Relaxed structures: amorphous Ge35As15Se39Te11

A learned potential made each cell by melting and quenching, and set its density. DFT then relaxed only the atoms.

A cell of the glass (As12Ge28Se31Te9), relaxed in r2SCAN-D3:
80
Lattice="13.276 0 0 0 13.276 0 0 0 13.276" pbc="T T T"
Se 0.626 3.696 0.289
Ge 7.287 0.865 0.612
Se 10.034 3.27 0.575
Ge 3.169 11.946 0.627
Ge 6.689 10.335 0.774
Se 6.097 2.857 1.137
Ge 7.96 4.341 1.054
Se 2.801 1.127 1.177
Se 5.62 12.419 1.417
Ge 10.84 1.164 1.917
Ge 8.333 7.329 1.962
As 10.613 8.28 1.952
Ge 0.588 2.009 2.296
Ge 1.89 5.397 2.34
Te 12.093 11.531 2.285
Se 8.625 0.175 2.448
Te 6.284 8.761 2.757
Te 4.491 5.339 2.921
Se 3.007 10.98 2.935
Se 8.335 5.286 3.22
As 11.741 6.455 3.21
Te 0.761 7.817 3.351
As 10.235 10.135 3.497
Ge 0.863 11.308 3.897
Se 11.116 2.148 4.221
Se 1.329 3.773 4.226
Se 4.521 1.397 4.468
Ge 3.716 3.629 4.687
Se 0.814 0.243 4.824
Ge 8.721 2.518 4.965
Ge 11.4 9.244 5.481
As 0.556 9.44 5.487
Ge 10.951 13.17 5.626
Te 10.944 6.696 5.673
Se 3.617 7.713 5.755
Ge 2.945 0.336 5.915
Se 7.246 9.196 6.025
Se 8.454 0.263 6.144
Te 3.959 11.282 6.259
Se 6.59 5.416 6.557
Ge 5.668 7.568 6.893
Ge 4.579 4.215 7.002
Se 9.574 3.667 7.14
Ge 12.109 3.229 7.302
Se 10.642 10.487 7.373
Ge 1.978 7.552 7.59
Se 2.023 1.501 7.786
Se 11.681 0.789 7.89
Ge 8.47 9.67 7.971
Se 5.716 2.445 8.208
Se 2.644 5.082 8.2
Ge 9.238 1.42 8.288
Ge 3.05 10.923 8.668
Se 0.72 11.103 8.807
Te 11.095 7.449 9.07
Ge 3.858 1.468 9.271
As 5.501 7.989 9.296
Se 7.838 11.475 9.361
As 8.466 7.829 9.596
As 3.168 8.645 9.564
Se 12.764 3.847 9.76
Ge 11.074 5.23 10.525
As 5.482 5.838 10.465
Te 4.218 12.484 10.477
Se 8.951 4.253 10.568
Ge 2.945 5.449 10.647
As 12.834 8.074 11.074
Ge 7.925 9.78 11.063
Se 3.483 2.902 11.196
Ge 1.111 11.376 11.286
Se 0.088 0.418 11.55
Ge 9.942 2.116 11.497
Se 7.798 0.778 11.616
Se 12.184 10.163 11.883
As 5.671 9.39 12.022
Ge 1.641 1.872 12.485
Se 11.668 6.508 12.514
As 5.588 6.968 12.709
As 7.987 6.428 12.965
Te 9.138 10.627 13.203

A cell of the glass (As12Ge28Se31Te9), relaxed in r2SCAN-D3:
80
Lattice="13.276 0 0 0 13.276 0 0 0 13.276" pbc="T T T"
Ge 12.46 1.844 0.094
Se 1.168 6.814 0.478
Se 7.165 9.359 0.697
As 3.421 9.508 0.844
Se 13.271 11.193 0.924
Ge 9.057 2.808 1.023
Ge 8.668 11.267 1.103
Ge 5.261 12.286 1.052
Te 7.615 5.368 1.447
As 3.208 0.294 1.487
Se 10.833 0.606 1.518
Se 3.912 4.34 1.536
Se 7.425 13.205 1.6
Ge 11.7 4.989 1.684
Ge 2.176 11.357 1.907
Ge 8.997 7.867 1.984
Te 0.528 3.269 2.122
As 4.592 6.56 2.196
As 2.398 7.774 2.304
As 5.362 10.094 2.253
Ge 12.213 10.445 2.896
Se 12.394 8.054 3.12
Se 9.796 10.552 3.071
Te 9.954 3.731 3.499
Ge 11.224 1.356 3.779
Ge 2.094 11.625 4.363
Ge 6.824 4.774 4.454
Ge 7.124 1.56 4.557
Se 4.622 6.104 4.616
Ge 13.246 2.884 4.739
Se 13.007 11.501 4.875
Se 5.447 12.865 4.925
Se 9.373 0.136 4.961
Ge 6.31 8.08 5.09
Te 2.723 2.488 5.289
Se 3.197 9.627 5.259
Se 8.197 6.504 5.355
As 12.998 8.088 5.447
Se 12.712 5.626 5.451
Se 10.743 8.803 5.913
Ge 3.127 13.232 6.056
Se 8.022 10.622 6.414
Ge 7.343 2.036 6.998
Ge 6.109 11.916 7.035
As 10.568 0.57 7.068
As 9.665 2.824 7.119
Ge 4.284 10.211 7.36
Se 5.63 8.091 7.65
Se 6.147 3.954 7.764
Ge 13.068 5.392 7.824
Ge 2.451 3.135 7.987
Ge 10.334 8.352 8.161
Ge 7.873 9.031 8.216
Se 0.013 3.064 8.275
Se 1.599 6.742 8.455
As 6.958 0.267 8.693
As 9.196 12.57 8.696
Ge 1.607 12.525 8.927
Te 3.642 1.077 9.059
Te 10.858 6.031 9.123
Se 2.946 10.386 9.247
Ge 3.256 5.163 9.381
As 9.845 3.225 9.494
Se 11.37 9.892 9.677
Ge 7.488 4.019 9.758
Se 7.512 9.834 10.422
Se 7.694 6.247 10.531
Te 9.933 0.892 10.635
Se 1.918 4.053 11.283
Ge 9.737 9.586 11.359
Se 1.126 12.628 11.413
Se 6.245 3.135 11.621
Te 5.021 12.005 11.794
As 3.079 0.527 12.124
Se 4.566 6.884 12.22
Ge 6.43 5.391 12.36
Se 10.072 11.612 12.53
Se 10.893 3.821 12.845
Ge 2.853 5.377 12.934
Te 10.416 7.679 12.945

A cell of the glass (As12Ge28Se31Te9), relaxed in r2SCAN-D3:
80
Lattice="13.276 0 0 0 13.276 0 0 0 13.276" pbc="T T T"
Se 0.926 7.85 0.085
Ge 10.81 3.495 0.23
Se 5.259 4.101 0.316
As 1.55 10.085 0.287
Se 12.254 5.332 0.636
Se 7.379 7.658 0.992
Ge 8.134 11.957 1.031
Se 10.968 8.895 1.538
Se 5.759 11.115 1.459
Se 12.275 12.522 1.534
Te 1.692 2.325 1.566
Te 7.484 1.266 1.692
Ge 7.963 5.53 1.85
As 4.832 1.326 2.118
As 3.919 6.662 2.221
Se 10.894 2.541 2.4
Ge 5.641 4.881 2.512
Ge 11.067 10.879 2.787
Ge 11.918 4.668 2.943
Ge 6.963 9.113 2.981
Te 2.406 12.07 3.185
Ge 1.042 4.001 3.439
Se 8.975 11.793 3.405
As 5.044 12.421 3.397
Ge 9.682 5.631 3.709
Se 2.322 5.975 3.897
Se 4.657 8.246 3.862
Ge 2.18 9.318 3.959
Te 5.11 2.936 4.179
Se 9.026 7.729 4.676
Te 12.343 9.967 4.934
Se 11.574 0.579 5.147
Se 9.041 3.95 5.332
Se 1.479 2.85 5.503
Ge 2.142 12.115 5.843
Te 6.475 10.367 6.214
Ge 12.892 12.178 6.185
Ge 12.661 2.264 6.425
Se 2.631 9.886 6.384
Ge 9.057 11.534 6.622
Se 3.752 0.386 6.66
Te 7.788 0.688 6.823
Ge 10.918 4.008 6.823
Se 11.764 6.264 6.892
Ge 8.404 6.737 6.902
Se 5.766 6.955 7.047
Se 2.255 6.079 7.426
Ge 5.768 12.545 7.405
As 6.013 4.975 8.35
As 0.237 1.355 8.586
Ge 0.166 6.198 8.591
As 8.251 8.692 8.663
Te 12.259 12.324 8.716
Se 9.892 3.321 8.839
Ge 5.78 9.092 8.756
Se 9.43 10.666 9.029
Se 2.967 2.863 9.214
Ge 3.673 5.128 9.158
Se 0.064 8.43 9.549
Ge 2.63 8.553 9.601
Ge 11.948 2.775 9.884
Te 5.631 11.789 9.905
Ge 2.871 12.264 10.091
Se 8.945 7.176 10.349
Se 13.174 4.766 10.456
Ge 6.96 5.76 10.608
Se 5.98 2.217 10.801
Se 5.482 7.666 11.026
As 3.335 6.586 11.136
Se 9.255 0.915 11.491
Ge 3.593 2.473 11.503
Se 2.957 10.16 11.537
Ge 12.229 7.694 11.824
As 11.478 1.623 12.033
Se 2.885 0.311 12.167
Ge 7.586 2.373 12.559
As 11.021 9.849 12.584
As 12.866 11.408 12.768
As 8.672 4.538 12.892
Ge 2.784 4.254 13.194

A cell of the glass (As12Ge28Se32Te9), relaxed in r2SCAN-D3:
81
Lattice="13.3356 0 0 0 13.3356 0 0 0 13.3356" pbc="T T T"
Se 1.207 3.884 0.074
Te 2.973 9.308 0.267
As 9.338 11.626 0.421
Se 7.083 5.593 1.301
Te 10.788 4.196 1.459
Ge 9.348 6.387 1.46
Ge 2.02 11.588 1.568
Se 13.081 7.162 1.843
As 13.277 4.816 2.018
Se 1.283 1.345 2.521
Se 4.202 12.479 2.702
Te 3.629 6.565 2.997
As 0.834 10.099 3.24
Se 11.306 13.153 3.285
Se 8.007 1.014 3.388
Se 4.778 2.849 3.369
Ge 1.389 7.749 3.498
Te 10.789 9.431 3.467
Te 7.064 10.422 3.599
As 9.604 7.129 3.78
Ge 3.124 1.016 4.167
Ge 13.163 0.879 4.296
Ge 7.194 7.743 4.668
Ge 4.965 11.483 4.765
Ge 9.746 0.517 4.912
Ge 6.369 1.838 4.881
Ge 3.607 4.64 4.945
Se 12.686 3.05 5.185
Ge 9.124 10.338 5.232
Ge 1.384 10.638 5.492
Se 0.644 6.934 5.651
Se 9.306 4.439 5.992
Se 5.774 5.466 5.961
Se 3.641 9.93 5.976
Ge 10.622 2.479 6.169
Ge 7.105 3.606 6.424
Te 0.746 12.981 6.422
Te 5.446 0.018 6.506
Se 9.402 12.217 6.614
Se 8.795 8.461 6.697
Te 13.195 9.031 6.882
Se 13.235 5.013 8.182
Se 3.403 3.457 8.274
Se 10.927 1.608 8.354
Se 7.038 2.64 8.608
Se 2.845 7.271 8.71
Se 6.081 10.269 8.754
Ge 7.933 8.737 9.094
As 6.348 6.257 9.211
Ge 2.058 5.117 9.332
Ge 12.387 3.138 9.498
Te 1.898 10.712 9.46
Ge 5.325 4.043 9.552
Ge 11.704 6.435 9.903
Se 1.005 1.927 10.014
Se 9.793 10.107 10.108
Se 5.219 0.314 10.319
Ge 4.529 7.384 10.419
As 7.442 12.661 10.578
As 12.142 11.918 10.695
Se 7.965 5.886 10.95
Ge 5.184 9.748 10.937
Ge 3.759 11.875 10.971
As 8.822 1.352 11.108
Se 11.365 4.36 11.207
Ge 0.296 0.326 11.645
Se 0.209 7.274 11.64
Ge 1.228 9.532 11.725
Ge 1.828 5.479 11.805
As 4.776 3.745 11.96
Ge 10.492 13.154 12.174
Ge 9.064 9.623 12.322
Se 2.552 0.002 12.516
As 4.073 6.103 12.468
Ge 7.05 4.371 12.568
Se 12.619 10.577 12.636
As 6.67 9.666 12.906
Se 10.285 7.631 12.968
As 7.039 12.128 12.983
Se 8.112 2.306 13.197
Se 12.126 1.206 13.273

A cell of the glass (As12Ge28Se31Te8), relaxed in r2SCAN-D3:
79
Lattice="13.2064 0 0 0 13.2064 0 0 0 13.2064" pbc="T T T"
Se 8.339 2.35 0.121
Ge 8.501 9.179 0.319
As 7.739 11.726 0.289
Ge 12.464 1.672 0.942
As 0.374 11.627 0.952
Se 1.63 1.417 1.139
Ge 9.624 4.143 1.098
Se 12.935 9.328 1.375
Te 3.786 11.236 1.525
Ge 6.084 5.648 1.881
As 11.539 12.778 1.869
Se 6.842 8.208 2.099
Se 11.676 3.564 2.205
Te 4.86 2.728 2.684
Ge 7.751 11.947 2.728
As 1.892 12.575 2.656
Ge 9.08 7.441 2.876
Se 8.256 4.794 2.967
Se 2.802 7.785 3.119
Se 9.629 10.52 3.275
Se 8.339 0.947 3.48
Ge 2.372 3.494 3.517
Ge 0.573 8.598 3.463
Te 5.54 11.238 3.995
Se 12.115 6.983 4.149
Ge 3.065 5.763 4.465
Se 5.446 6.263 4.856
Se 0.956 10.364 4.947
Ge 5.413 2.471 5.217
Se 8.616 7.872 5.564
Ge 9.099 10.311 5.587
Ge 7.413 0.944 5.696
Se 12.009 0.526 5.908
Te 2.914 2.389 5.962
As 11.423 2.875 6.051
Ge 10.999 7.829 6.122
Ge 7.061 11.667 6.148
As 2.332 8.889 6.388
As 5.884 4.572 6.516
Se 8.284 4.808 6.558
Te 1.719 6.351 6.634
Ge 9.052 2.525 6.674
Se 11.189 10.08 6.771
Se 3.262 12.193 7.249
Se 11.364 6.382 7.965
Ge 12.714 0.732 8.209
Se 6.733 10.688 8.298
As 11.795 2.989 8.6
Te 4.853 7.479 8.566
Te 0.952 9.57 8.612
Ge 2.018 0.557 8.77
Ge 3.652 2.597 9.006
Ge 4.498 11.23 9.034
As 9.383 2.583 9.076
Se 11.118 12.324 9.329
Se 1.739 4.039 9.504
Ge 7.536 7.523 9.542
Ge 12.32 7.796 9.671
Ge 4.706 5.07 9.846
As 9.09 0.325 9.851
Ge 3.349 9.185 9.877
Se 7.234 5.101 10.344
Se 10.441 9.041 10.514
Se 5.386 12.465 10.825
Se 1.568 12.559 10.799
Ge 11.798 10.865 11.436
Se 4.053 2.292 11.608
Te 13.145 6.391 11.64
Se 12.002 2.194 11.849
Ge 2.048 3.852 11.949
Se 6.799 8.278 11.875
Ge 9.901 1.126 12.018
As 3.45 13.202 12.133
Se 3.93 5.638 12.199
Se 2.964 9.357 12.16
Ge 7.283 5.96 12.657
Se 9.767 6.037 12.9
Ge 2.124 7.196 13.009
As 10.168 12.158 13.119

A cell of the glass (As12Ge28Se31Te9), relaxed in r2SCAN-D3:
80
Lattice="13.276 0 0 0 13.276 0 0 0 13.276" pbc="T T T"
Ge 4.236 6.78 0.182
Ge 2.119 9.705 0.182
Se 11.428 2.172 0.36
Te 2.375 2.235 0.534
As 4.459 9.191 0.637
Ge 6.384 3.93 0.736
Se 10.243 11.409 0.756
Te 10.333 7.697 1.41
Ge 7.981 10.68 1.561
As 0.657 11.028 1.579
Ge 12.92 7.608 1.839
As 12.737 0.778 1.892
Se 3.493 5.58 2.12
Se 7.161 13.175 2.074
Ge 11.144 3.651 2.245
Te 0.166 4.989 2.155
Se 2.485 12.274 2.485
Ge 11.104 12.43 2.857
Se 6.604 3.906 3.092
As 4.841 9.127 3.104
Ge 8.879 3.197 3.292
Ge 9.122 0.692 3.408
Ge 0.759 9.25 3.496
Se 12.202 2.119 3.881
As 10.369 7.061 3.948
Ge 3.82 7.05 4.011
Ge 2.921 10.445 3.962
Se 2.764 3.013 4.185
Se 8.881 10.639 4.403
Se 8.016 7.062 4.712
Ge 0.619 4.236 4.807
Se 4.886 13.028 4.909
Ge 10.659 9.165 5.084
Te 1.527 7.096 5.199
Ge 6.977 9.263 5.182
Se 12.709 10.341 5.176
Se 9.533 4.09 5.443
Se 8.214 0.578 5.677
Ge 3.351 1.38 5.779
Te 5.341 6.129 5.892
As 3.566 11.431 6.173
Se 1.737 13.025 6.413
Ge 9.684 2.11 6.669
Se 11.895 1.298 7.101
As 10.037 8.262 7.315
Se 4.796 2.4 7.44
Te 11.769 6.334 7.487
Ge 7.484 10.036 7.781
Te 1.254 4.251 8.433
Ge 4.665 6.564 8.503
Se 2.813 8.158 8.654
Se 9.277 11.481 8.672
Se 13.152 10.816 8.84
Se 5.873 11.664 8.757
Se 9.19 2.669 8.926
Ge 10.961 9.873 8.862
Ge 3.412 2.883 9.257
As 11.191 1.414 9.414
Te 6.827 8.034 9.578
Se 2.631 0.767 9.934
Ge 1.66 6.598 9.963
Ge 12.386 6.739 10.034
Ge 12.925 3.118 10.292
As 5.808 10.286 10.67
As 4.677 4.315 10.802
Te 10.647 8.386 11.01
As 0.064 10.881 11.236
Se 2.445 10.796 11.359
Se 11.978 4.908 11.524
Ge 1.17 1.6 11.585
As 2.729 5.404 11.904
Ge 9.462 12.531 11.865
Se 5.636 0.607 12.042
Se 7.874 10.553 12.042
Se 12.849 13.138 11.974
Ge 4.677 2.674 12.686
Se 0.768 7.777 12.988
Ge 7.777 0.734 13.084
Se 8.402 3.056 13.148
Se 6.536 6.183 13.216
